Relaxed point defects in AgCd2AlSe4 (Pmn21)

Each is one defect in a periodic cell, named by the atoms that it adds and removes. Nearby atoms may have rearranged, and its site needn't be the most stable one. Unless it was free, the lattice is the bulk crystal's, which may come from another functional.

Al in place of one Se atom (Ag6Al7Cd12Se23, charge +3), loosely relaxed in r2SCAN:
48
Lattice="0 7.2389 -6.9358 8.52 0 -6.9358 -8.52 -7.2389 -6.9358" pbc="T T T"
Cd 2.018 2.204 -17.469
Al -0.024 -1.243 -17.42
Se -2.035 -2.328 -16.699
Se -0.024 0.94 -16.378
Cd -2.501 -2.439 -14.145
Cd 6.485 4.858 -14.081
Ag 0.089 -5.968 -13.96
Cd 1.805 -2.14 -13.983
Al 4.317 1.224 -13.908
Al -4.305 1.257 -13.908
Ag 0.248 0.264 -13.766
Cd 2.41 4.756 -13.605
Se -2.113 1.981 -13.175
Se -4.372 -0.992 -13.06
Se 2.251 2.191 -13.097
Se -2.192 -4.809 -13.041
Al 1.016 -0.76 -11.563
Cd -2.212 2.363 -10.574
Cd 6.473 2.395 -10.611
Cd -6.399 -4.857 -10.514
Ag 4.132 -0.999 -10.457
Ag 4.28 6.212 -10.489
Ag -4.384 -1.042 -10.412
Cd 2.326 2.532 -10.406
Cd -2.075 -4.829 -10.345
Se 0.082 0.9 -9.919
Se 1.762 -2.286 -9.784
Se 1.958 5.02 -9.762
Se -6.591 -2.334 -9.665
Se -2.143 -2.264 -9.482
Se -4.28 -5.897 -9.354
Se -4.299 1.369 -9.351
Se 4.369 1.346 -9.341
Al -0.169 -1.24 -8.736
Ag 0.095 1.054 -7.048
Cd 2.052 4.889 -7.04
Cd -2.517 -2.763 -6.878
Al 4.333 1.338 -6.945
Se -2.168 2.304 -6.333
Se 2.267 2.335 -6.25
Se -6.216 -4.709 -6.184
Se -0.039 -1.483 -6.214
Se 4.418 -0.955 -6.211
Se -4.373 -1.045 -6.142
Se -0.018 6.07 -5.942
Al -0.068 -1.216 -3.582
Se -2.066 -2.33 -2.903
Se -0.005 1.005 -2.782

Al in place of one Se atom (Ag6Al7Cd12Se23, charge +5), loosely relaxed in r2SCAN:
48
Lattice="0 7.2389 -6.9358 8.52 0 -6.9358 -8.52 -7.2389 -6.9358" pbc="T T T"
Al -0.052 -1.219 -17.329
Cd 1.991 2.429 -16.6
Se -2.037 -2.271 -16.533
Se -0.11 0.95 -16.336
Ag -0.391 -6.272 -14.153
Cd 2.055 -1.591 -13.976
Al -3.774 1.106 -14.007
Cd -2.218 -2.325 -13.913
Al 4.353 1.278 -13.765
Cd 6.481 4.757 -13.778
Ag 0.062 0.925 -13.649
Se -2.212 -4.823 -13.065
Se -4.293 -0.904 -12.984
Se 2.293 2.282 -13.024
Se -2.155 2.388 -12.977
Se -0.089 -1.483 -12.624
Cd -1.966 -4.751 -10.472
Cd 2.091 2.367 -10.388
Cd 6.376 2.445 -10.367
Ag 4.385 6.285 -10.387
Al -0.005 -1.17 -10.251
Ag -4.206 -1.104 -10.316
Ag 4.239 -0.946 -10.267
Cd -2.109 2.414 -10.26
Al -6.367 -4.628 -10.206
Se -6.53 -2.325 -9.607
Se -2.004 -2.289 -9.578
Se 2.028 -2.228 -9.582
Se 2.002 4.978 -9.59
Se -2.121 4.986 -9.468
Se 0.012 1.074 -9.42
Se -4.354 -5.7 -9.348
Se -4.259 1.272 -9.227
Se 4.25 1.446 -9.192
Cd 2.09 -2.497 -6.982
Cd -2.314 -2.391 -7.017
Cd 2.115 5.075 -6.969
Ag 0.124 1.087 -6.772
Al 4.317 1.369 -6.836
Se 4.253 -0.965 -6.161
Se -2.158 2.292 -6.051
Se -4.232 -0.969 -5.968
Se 0.006 6.074 -5.829
Se -0.075 -1.399 -5.715
Se 2.35 2.469 -5.739
Cd 2.097 -0.116 -4.784
Al -0.113 -1.325 -3.287
Se 0.225 1.176 -2.768

Al in place of one Se atom (Ag6Al7Cd12Se23, charge -1), relaxed in r2SCAN:
48
Lattice="0 7.2389 -6.9358 8.52 0 -6.9358 -8.52 -7.2389 -6.9358" pbc="T T T"
Al -0.041 -1.282 -17.469
Cd 2.159 2.392 -17.484
Se -2.028 -2.351 -16.659
Se -0.013 1.021 -16.735
Cd 1.962 -1.581 -14.176
Ag 0.361 0.796 -14.145
Cd 6.303 4.876 -13.951
Cd -2.197 -2.231 -13.929
Ag 0.199 -5.895 -13.799
Al 4.353 1.221 -13.831
Al -4.317 1.309 -13.845
Se -2.283 -4.889 -13.174
Se -4.48 -0.947 -13.097
Se -2.097 2.019 -13.092
Se 2.327 2.248 -13.01
Al -0.224 -1.247 -12.705
Cd -2.156 -4.79 -10.532
Ag 4.179 -1.187 -10.454
Ag -4.122 -1.142 -10.466
Cd -6.417 -4.899 -10.382
Cd -2.076 2.267 -10.424
Cd 2.108 2.297 -10.356
Cd 6.421 2.348 -10.405
Ag 4.233 6.126 -10.367
Al 0.025 -1.264 -10.232
Se -6.521 -2.305 -9.828
Se -2.04 4.845 -9.666
Se 1.991 4.858 -9.607
Se 2.014 -2.39 -9.481
Se -1.999 -2.373 -9.444
Se 0.01 1.013 -9.396
Se -4.241 -5.922 -9.309
Se 4.278 1.225 -9.313
Se -4.277 1.278 -9.298
Cd 2.173 -2.461 -6.86
Al 4.26 1.235 -6.921
Cd 2.018 4.829 -6.943
Cd -2.118 -2.624 -6.831
Ag 0.013 1.073 -6.76
Se -6.144 -4.527 -6.222
Se -4.162 -1.05 -6.154
Se 4.228 -1.01 -6.09
Se 2.276 2.308 -6.114
Se -2.227 2.362 -6.136
Se -0.1 6.056 -5.985
Se 0.003 -1.388 -5.801
Al -0.01 -1.319 -3.423
Se -0.004 0.949 -2.62

Al in place of one Se atom (Ag6Al7Cd12Se23, charge -3), relaxed in r2SCAN:
48
Lattice="0 7.2389 -6.9358 8.52 0 -6.9358 -8.52 -7.2389 -6.9358" pbc="T T T"
Cd 1.75 2.251 -17.665
Al -0.023 -1.27 -17.416
Se -2.008 -2.415 -16.659
Se -0.222 0.922 -16.466
Cd -1.973 -2.491 -13.979
Al 4.398 1.367 -13.976
Cd 6.398 5.001 -14.038
Ag 0.209 -5.963 -13.916
Al -4.129 1.183 -13.924
Ag 0.28 1.164 -13.881
Cd 2.355 -2.408 -13.8
Se -2.247 -5.011 -13.206
Se -4.102 -1.159 -13.208
Se -2.041 2.264 -13.19
Se 2.43 2.425 -13.076
Se 0.041 -1.234 -12.807
Cd -2.211 -4.87 -10.558
Ag -4.255 -1.019 -10.558
Cd -2.223 2.261 -10.553
Cd 6.313 2.326 -10.613
Ag 4.254 6.074 -10.498
Al -0.015 -1.264 -10.437
Ag 4.17 -1.169 -10.42
Cd 2.044 2.383 -10.443
Se -2.057 4.813 -9.751
Se 1.93 -2.386 -9.653
Se -2.036 -2.329 -9.687
Se -6.526 -2.183 -9.718
Se 1.933 4.917 -9.653
Se -0.056 0.997 -9.606
Se -4.263 -6.006 -9.427
Se 4.184 1.294 -9.362
Se -4.4 1.381 -9.385
Cd -6.642 -4.775 -8.875
Cd 2.121 -2.326 -7.053
Cd -2.252 -2.451 -7.018
Al 4.16 1.335 -6.955
Ag 0.215 1.17 -6.939
Cd 2.187 4.79 -6.934
Se -2.132 2.457 -6.324
Al -6.142 -4.878 -6.212
Se 4.236 -0.978 -6.227
Se -4.12 -0.805 -6.117
Se -0.045 -1.329 -5.964
Se 2.316 2.359 -5.939
Se 0.015 5.997 -5.946
Al -0.077 -1.315 -3.582
Se -0.208 0.898 -2.84

Al in place of one Se atom (Ag6Al7Cd12Se23, charge +2, atomic moments summing to 0.5 μB), loosely relaxed in r2SCAN:
48
Lattice="0 7.2389 -6.9358 8.52 0 -6.9358 -8.52 -7.2389 -6.9358" pbc="T T T"
Al -0.046 -1.279 -17.456
Cd 1.975 2.206 -17.43
Se -2.03 -2.334 -16.637
Se -0.067 0.913 -16.395
Cd 1.458 -2.274 -14.01
Cd 6.445 4.854 -14.048
Ag -0.01 -6.001 -13.931
Cd -1.802 -2.154 -13.944
Al -4.323 1.236 -13.879
Al 4.237 1.18 -13.886
Ag 0.03 0.131 -13.714
Se 3.999 -1.134 -13.152
Se -4.195 -1.047 -13.159
Se -2.215 -4.734 -13.064
Se -2.156 2.015 -13.122
Se 2.17 2.166 -13.079
Al 1.55 -0.45 -11.599
Cd 6.462 2.419 -10.582
Cd -6.419 -4.857 -10.53
Ag -4.389 -1.052 -10.529
Ag 4.129 -0.972 -10.534
Cd -2.219 2.36 -10.502
Ag 4.307 6.207 -10.457
Cd -2.093 -4.869 -10.397
Cd 2.323 2.593 -10.402
Se 0.081 0.97 -9.863
Se -6.585 -2.337 -9.701
Se 1.792 -2.313 -9.675
Se 1.955 5.059 -9.741
Se -2.169 -2.283 -9.473
Se -4.304 -5.881 -9.334
Se -4.33 1.323 -9.334
Se 4.348 1.335 -9.339
Al -0.184 -1.217 -8.849
Ag 0.046 1.022 -7.104
Cd 2.182 4.874 -7.025
Cd -2.464 -2.724 -6.863
Cd 2.391 -2.497 -6.906
Al 4.34 1.35 -6.932
Se -2.24 2.263 -6.309
Se 2.247 2.305 -6.26
Se -6.278 -4.772 -6.164
Se -0.046 -1.49 -6.172
Se 4.375 -0.96 -6.188
Se 0.027 6 -5.98
Al -0.074 -1.211 -3.615
Se -2.089 -2.302 -2.884
Se -0.022 1.003 -2.772

Al in place of one Se atom (Ag6Al7Cd12Se23, charge +4, atomic moments summing to 0.6 μB), relaxed in r2SCAN:
48
Lattice="0 7.2389 -6.9358 8.52 0 -6.9358 -8.52 -7.2389 -6.9358" pbc="T T T"
Al -0.012 -1.276 -17.329
Cd 2 2.421 -16.551
Se -1.994 -2.289 -16.491
Se -0.094 0.919 -16.366
Ag -0.484 -6.255 -14.041
Cd 2.047 -1.643 -14.043
Al -3.725 1.14 -13.967
Cd -2.248 -2.293 -13.869
Al 4.356 1.281 -13.762
Cd 6.52 4.776 -13.82
Ag 0.101 0.939 -13.682
Se -2.3 -4.78 -13.01
Se -4.306 -0.854 -12.957
Se 2.308 2.316 -13.031
Se 4.261 -0.978 -12.926
Se -2.092 2.41 -12.948
Se -8.483 -1.171 -12.757
Se -0.075 -1.464 -12.636
Cd -2.033 -4.788 -10.409
Cd 2.046 2.413 -10.383
Cd 6.322 2.449 -10.368
Ag 4.449 6.237 -10.38
Al -6.424 -4.829 -10.312
Ag -4.267 -1.154 -10.301
Al -0.01 -1.187 -10.256
Ag 4.256 -0.97 -10.276
Cd -2.096 2.421 -10.243
Se -6.536 -2.479 -9.637
Se -2.013 -2.296 -9.576
Se 2.026 -2.237 -9.578
Se 2.003 4.998 -9.622
Se -2.074 4.993 -9.51
Se 0.006 1.054 -9.419
Se -4.362 -5.735 -9.284
Se -4.248 1.248 -9.227
Se 4.194 1.434 -9.213
Cd -2.266 -2.362 -6.995
Cd 2.13 -2.43 -6.957
Cd 2.146 5.057 -7.011
Al 4.269 1.38 -6.853
Ag 0.174 1.127 -6.76
Se 4.319 -0.966 -6.201
Se -2.158 2.306 -6.06
Se 2.317 2.586 -5.865
Se -0.065 -1.355 -5.751
Cd 2.181 -0.079 -4.771
Al -0.085 -1.229 -3.323
Se 0.073 1.191 -2.663

Al in place of one Se atom (Ag6Al7Cd12Se23, charge -2, atomic moments summing to 0.4 μB), relaxed in r2SCAN:
48
Lattice="0 7.2389 -6.9358 8.52 0 -6.9358 -8.52 -7.2389 -6.9358" pbc="T T T"
Cd 1.941 2.459 -17.584
Al 0.018 -1.207 -17.434
Se -1.968 -2.341 -16.655
Se -0.095 1.005 -16.535
Ag 0.036 -5.974 -14.126
Cd -2.019 -2.484 -13.986
Cd 6.421 4.917 -13.973
Cd 2.056 -2.461 -13.928
Al -4.164 1.145 -13.917
Ag 0.127 1.152 -13.923
Al 4.311 1.265 -13.942
Se -2.266 -4.993 -13.188
Se -4.129 -1.168 -13.183
Se -2.144 2.287 -13.139
Se 2.346 2.342 -13.08
Se -0.018 -1.223 -12.778
Cd 6.328 2.396 -10.56
Cd -2.142 -4.853 -10.539
Ag 4.248 -1.133 -10.513
Ag -4.184 -1.005 -10.544
Cd -2.19 2.315 -10.496
Ag 4.255 6.096 -10.503
Al -0.005 -1.241 -10.396
Cd 2.075 2.372 -10.433
Se -6.488 -2.178 -9.767
Se -2.009 -2.324 -9.66
Se -2.022 4.868 -9.698
Se 1.985 -2.273 -9.602
Se -0.045 1.02 -9.588
Se 1.977 4.913 -9.637
Se -4.201 -5.999 -9.412
Se 4.227 1.289 -9.364
Se -4.368 1.371 -9.364
Cd -6.549 -4.776 -8.957
Cd -2.203 -2.431 -7.002
Cd 2.15 -2.38 -6.982
Al 4.163 1.304 -6.958
Ag 0.184 1.17 -6.921
Cd 2.184 4.743 -6.925
Se -2.204 2.351 -6.276
Al -6.279 -5.031 -6.213
Se -4.289 -0.994 -6.217
Se 4.267 -1.002 -6.218
Se 0.045 6.054 -5.974
Se -0.025 -1.339 -5.933
Se 2.316 2.321 -5.937
Al -0.023 -1.317 -3.549
Se -0.1 0.967 -2.946

Al in place of one Ag atom (Ag5Al7Cd12Se24, charge +2), loosely relaxed in r2SCAN:
48
Lattice="0 7.2389 -6.9358 8.52 0 -6.9358 -8.52 -7.2389 -6.9358" pbc="T T T"
Al 0.005 -1.194 -17.351
Cd 2.089 2.401 -17.299
Se -1.971 -2.321 -16.623
Se -0.006 1.014 -16.488
Cd -2.089 -2.294 -13.973
Cd 2.1 -2.297 -13.987
Al 0.004 -6.162 -13.878
Al -4.314 1.2 -13.916
Al 4.247 1.264 -13.862
Cd 6.304 4.807 -13.942
Ag -0.077 1.183 -13.802
Se -2.033 -4.988 -13.158
Se -4.252 -1.035 -13.067
Se 2.246 2.334 -13.095
Se -2.398 2.36 -13.093
Se 0.006 -1.276 -12.781
Ag 4.268 -1.126 -10.454
Cd 2.103 2.332 -10.452
Cd -6.38 -4.841 -10.408
Cd -2.076 -4.839 -10.381
Al 0.004 -1.266 -10.381
Ag -4.215 -1.09 -10.401
Cd -2.109 2.335 -10.445
Cd 6.383 2.38 -10.435
Ag 4.276 6.099 -10.434
Se -6.525 -2.297 -9.71
Se -2.001 -2.325 -9.611
Se 2.012 -2.308 -9.622
Se -0.004 0.995 -9.583
Se -2.02 4.885 -9.63
Se 2.033 4.88 -9.632
Se -4.262 -5.963 -9.357
Se -4.277 1.315 -9.321
Se 4.276 1.286 -9.327
Cd 2.102 -2.366 -6.952
Al 4.32 1.203 -6.963
Cd 2.209 4.822 -7.014
Cd -2.13 -2.332 -6.942
Ag 0.071 1.144 -6.947
Se -6.482 -5 -6.224
Se -4.295 -1.017 -6.158
Se 4.259 -1.019 -6.133
Se -2.224 2.304 -6.14
Se 2.365 2.328 -6.114
Se 0.006 6.105 -5.966
Se 0.003 -1.239 -5.768
Al 0.007 -1.341 -3.388
Se 0.011 0.989 -2.445

Al in place of one Ag atom (Ag5Al7Cd12Se24, charge +1, atomic moments summing to 0.5 μB), relaxed in r2SCAN:
48
Lattice="0 7.2389 -6.9358 8.52 0 -6.9358 -8.52 -7.2389 -6.9358" pbc="T T T"
Al 0.008 -1.223 -17.375
Cd 2.111 2.387 -17.36
Se -1.968 -2.333 -16.608
Se -0.001 1.007 -16.54
Cd 2.124 -2.346 -13.959
Cd -2.12 -2.347 -13.943
Al -4.183 1.243 -13.897
Ag -0.007 1.156 -13.862
Al 4.254 1.262 -13.861
Cd 6.327 4.822 -13.927
Al -0.002 -6.026 -13.775
Se -2.277 -4.956 -13.143
Se -4.239 -1.01 -13.073
Se 2.259 2.328 -13.092
Se -2.238 2.364 -13.096
Se 0.008 -1.289 -12.798
Cd -6.404 -4.864 -10.379
Cd -2.099 -4.848 -10.435
Al 0.003 -1.269 -10.402
Ag -4.213 -1.095 -10.415
Ag 4.253 -1.139 -10.448
Cd -2.103 2.347 -10.443
Cd 2.103 2.339 -10.447
Cd 6.401 2.352 -10.396
Ag 4.285 6.095 -10.442
Se -6.519 -2.303 -9.691
Se -1.995 -2.332 -9.62
Se 1.999 -2.327 -9.627
Se -0.005 0.987 -9.591
Se -2.014 4.892 -9.629
Se 2.027 4.886 -9.634
Se -4.247 -5.967 -9.348
Se -4.267 1.315 -9.319
Se 4.246 1.276 -9.319
Cd 2.115 -2.38 -6.962
Cd -2.127 -2.332 -6.956
Cd 2.199 4.846 -6.999
Ag 0.003 1.147 -6.949
Al 4.175 1.234 -6.937
Se -6.251 -4.962 -6.208
Se -4.284 -1.013 -6.156
Se 4.242 -1.02 -6.144
Se -2.253 2.315 -6.116
Se 2.217 2.345 -6.1
Se 0.005 6.088 -5.97
Se 0.011 -1.257 -5.799
Al 0.009 -1.322 -3.415
Se 0.004 0.956 -2.444

Al in place of one Cd atom (Ag6Al7Cd11Se24, charge +1), relaxed in r2SCAN:
48
Lattice="0 7.2389 -6.9358 8.52 0 -6.9358 -8.52 -7.2389 -6.9358" pbc="T T T"
Al 0.075 -1.268 -17.343
Al 2.126 2.368 -17.336
Se -1.964 -2.277 -16.576
Se 0.166 1.109 -16.632
Ag 0.026 -6.092 -13.856
Cd -2.166 -2.389 -13.926
Cd 2.127 -2.39 -13.854
Ag 0.016 1.144 -13.945
Al 4.193 1.289 -13.863
Cd 6.377 4.877 -13.899
Al -4.238 1.239 -13.793
Se -2.262 -4.916 -13.086
Se -2.235 2.335 -13.105
Se -4.269 -1.023 -13.046
Se 2.222 2.329 -13.048
Se -0.018 -1.285 -12.819
Cd -2.067 2.348 -10.46
Cd 6.409 2.392 -10.455
Cd -6.407 -4.896 -10.445
Cd -2.137 -4.839 -10.43
Al -0.024 -1.326 -10.44
Ag 4.273 -1.177 -10.428
Ag -4.285 -1.073 -10.397
Cd 2.106 2.365 -10.377
Ag 4.272 6.153 -10.422
Se 1.98 -2.536 -9.694
Se -6.491 -2.356 -9.578
Se -2.036 -2.317 -9.619
Se 0.005 0.921 -9.589
Se -1.987 4.873 -9.624
Se 2.018 4.916 -9.629
Se -4.421 1.423 -9.387
Se 4.267 1.255 -9.337
Se -4.266 -5.92 -9.249
Cd 2.153 -2.399 -6.96
Cd -2.136 -2.346 -6.953
Cd 2.143 4.852 -6.979
Ag -0.008 1.133 -6.935
Al 4.256 1.254 -6.942
Se -4.282 -0.988 -6.166
Se -2.296 2.325 -6.197
Se 2.262 2.321 -6.156
Se 4.244 -1.011 -6.147
Se -6.233 -4.924 -5.898
Se 0.022 -1.294 -5.852
Se 0.022 5.948 -5.85
Al 0.009 -1.268 -3.455
Se -0.009 1.003 -2.643

One Ag vacancy (Ag11Al12Cd24Se48, charge -1), relaxed in r2SCAN:
95
Lattice="8.52 7.2389 -6.9358 -8.52 7.2389 -6.9358 0 14.4779 6.9358" pbc="T T T"
Se -0.001 13.426 -12.809
Al 0.001 13.232 -10.448
Al 0.001 20.432 -10.41
Se -1.99 12.156 -9.628
Se 1.995 12.158 -9.631
Se 0.002 15.476 -9.579
Se 0.002 22.689 -9.594
Cd -2.156 12.117 -6.97
Cd 2.154 12.115 -6.973
Cd -2.155 19.347 -6.973
Cd 2.153 19.345 -6.974
Ag -0.001 8.352 -6.945
Al -4.275 8.538 -6.911
Al 4.274 8.537 -6.911
Cd -6.365 12.017 -6.942
Cd 6.362 12.016 -6.94
Ag 0 15.6 -6.945
Al -4.263 15.747 -6.932
Al 4.262 15.747 -6.933
Ag 0 22.857 -6.934
Se -6.327 9.487 -6.219
Se 6.325 9.487 -6.218
Se -2.247 9.585 -6.151
Se 2.246 9.584 -6.152
Se -2.254 24.095 -6.152
Se 2.253 24.096 -6.153
Se -4.275 13.489 -6.133
Se 4.273 13.488 -6.135
Se -2.264 16.814 -6.142
Se 2.264 16.813 -6.142
Se 0 20.415 -5.854
Se 0 13.178 -5.844
Cd -6.421 9.589 -3.593
Cd 6.424 9.588 -3.592
Ag -4.245 6.123 -3.479
Ag 4.258 6.125 -3.48
Cd -2.108 9.596 -3.497
Cd 2.11 9.597 -3.496
Al 0.001 13.198 -3.455
Ag -4.26 13.36 -3.476
Ag 4.27 13.359 -3.478
Cd -2.106 16.845 -3.486
Cd 2.108 16.846 -3.484
Cd -6.42 16.866 -3.475
Cd 6.422 16.864 -3.477
Al 0.002 20.441 -3.457
Ag -4.264 20.605 -3.453
Ag 4.281 20.606 -3.455
Cd -2.113 24.1 -3.493
Cd 2.117 24.1 -3.493
Al 0.001 5.94 -3.444
Se -2.003 4.883 -2.678
Se 2.008 4.885 -2.68
Se 0.002 8.21 -2.659
Se -6.52 12.123 -2.694
Se -2 12.137 -2.672
Se 2.003 12.139 -2.674
Se 6.524 12.121 -2.692
Se -6.523 19.389 -2.658
Se -1.997 19.378 -2.672
Se 2.003 19.381 -2.675
Se 6.528 19.386 -2.656
Se 0.002 22.702 -2.667
Se 0.002 15.456 -2.65
Se -4.275 8.559 -2.388
Se 4.277 8.56 -2.387
Se -4.262 15.786 -2.37
Se 4.264 15.785 -2.371
Se -4.255 23.04 -2.377
Se 4.258 23.04 -2.377
Ag 0 8.351 -0.003
Cd -2.158 12.12 -0.01
Cd 2.154 12.119 -0.012
Ag -0.003 15.599 0.009
Al -4.265 15.775 0.028
Al 4.264 15.774 0.027
Cd -2.169 19.342 -0.004
Cd 2.165 19.34 -0.007
Cd -6.458 19.432 0.025
Cd 6.454 19.432 0.026
Se -2.262 9.578 0.794
Se 2.261 9.578 0.794
Se -4.272 13.507 0.819
Se 4.27 13.507 0.819
Se -2.259 16.811 0.821
Se 2.256 16.809 0.819
Se -4.261 20.741 0.804
Se 4.258 20.739 0.803
Se -0.002 5.922 1.073
Se 0 13.176 1.101
Se -0.001 20.403 1.093
Al 0.001 13.25 3.506
Cd -2.023 16.783 3.503
Cd 2.027 16.785 3.504
Se 0.003 15.414 4.466

Ag in place of one Cd atom (Ag13Al12Cd23Se48, charge -1), relaxed in r2SCAN:
96
Lattice="8.52 7.2389 -6.9358 -8.52 7.2389 -6.9358 0 14.4779 6.9358" pbc="T T T"
Al -0.014 13.226 -10.376
Al 0.027 20.434 -10.382
Se -2.008 12.122 -9.615
Se 1.999 12.145 -9.623
Se 0.039 15.445 -9.594
Se -0.014 22.709 -9.596
Cd -2.162 12.103 -6.958
Cd 2.154 12.118 -6.972
Cd 6.374 12.116 -6.95
Ag 0.005 15.594 -6.974
Al 4.271 15.743 -6.956
Cd -2.144 19.344 -6.981
Cd 2.142 19.339 -7.025
Ag -0.009 8.365 -6.937
Al -4.285 8.537 -6.934
Al 4.265 8.52 -6.923
Cd -6.365 12.058 -6.945
Al -4.259 15.745 -6.935
Ag 0.002 22.829 -6.948
Se -6.26 9.561 -6.16
Se 2.258 9.578 -6.153
Se -2.259 16.812 -6.152
Se 2.267 16.814 -6.158
Se -2.26 24.05 -6.157
Se 2.26 24.054 -6.153
Se -2.265 9.574 -6.143
Se 6.261 9.575 -6.147
Se -4.265 13.495 -6.132
Se 4.26 13.488 -6.12
Se -0.002 13.172 -5.851
Se 0.004 20.406 -5.847
Se -0.002 27.651 -5.845
Al 0.001 5.963 -3.457
Ag 4.272 6.127 -3.465
Ag -4.261 6.164 -3.458
Ag -6.424 9.633 -3.527
Cd -2.166 9.576 -3.469
Cd 2.105 9.599 -3.492
Cd 6.485 9.568 -3.476
Al -0.003 13.195 -3.461
Ag -4.278 13.349 -3.474
Ag 4.275 13.354 -3.472
Cd -6.422 16.833 -3.491
Cd -2.102 16.84 -3.5
Cd 2.109 16.84 -3.519
Cd 6.408 16.847 -3.499
Al 0.003 20.436 -3.461
Ag -4.255 20.59 -3.478
Ag 4.262 20.6 -3.476
Cd -2.102 24.078 -3.497
Cd 2.103 24.095 -3.492
Se -2.001 4.902 -2.68
Se 2.004 4.913 -2.685
Se -0.002 8.223 -2.67
Se -6.516 12.147 -2.704
Se -2.002 12.138 -2.69
Se 2.003 12.141 -2.684
Se 6.526 12.13 -2.691
Se 0.005 15.457 -2.66
Se -6.52 19.375 -2.682
Se -1.996 19.374 -2.68
Se 2.003 19.373 -2.679
Se 6.519 19.383 -2.678
Se 0.006 22.692 -2.658
Se -4.301 8.559 -2.371
Se 4.268 8.56 -2.388
Se -4.255 15.79 -2.381
Se 4.254 15.785 -2.378
Se -4.251 23.009 -2.4
Se 4.261 23.026 -2.382
Ag 0.021 1.133 0.007
Ag -0.005 8.352 -0.015
Cd -2.168 12.104 -0.037
Cd 2.154 12.102 -0.028
Ag 0 15.597 -0.007
Al -4.26 15.747 0.01
Al 4.255 15.75 0.011
Cd 2.154 19.346 -0.022
Cd -6.365 19.361 -0.017
Cd -2.171 19.36 -0.02
Cd 6.375 19.353 -0.019
Se -2.255 9.578 0.789
Se 2.259 9.57 0.785
Se -4.272 13.491 0.81
Se 4.263 13.489 0.803
Se -2.259 16.818 0.786
Se 2.258 16.813 0.797
Se -4.266 20.746 0.811
Se 4.259 20.735 0.81
Se 0.012 5.939 1.088
Se -0.004 13.166 1.08
Se -0.002 20.409 1.083
Cd -2.097 16.848 3.446
Al 0.001 13.199 3.472
Cd 2.11 16.853 3.467
Se 0.002 15.452 4.276
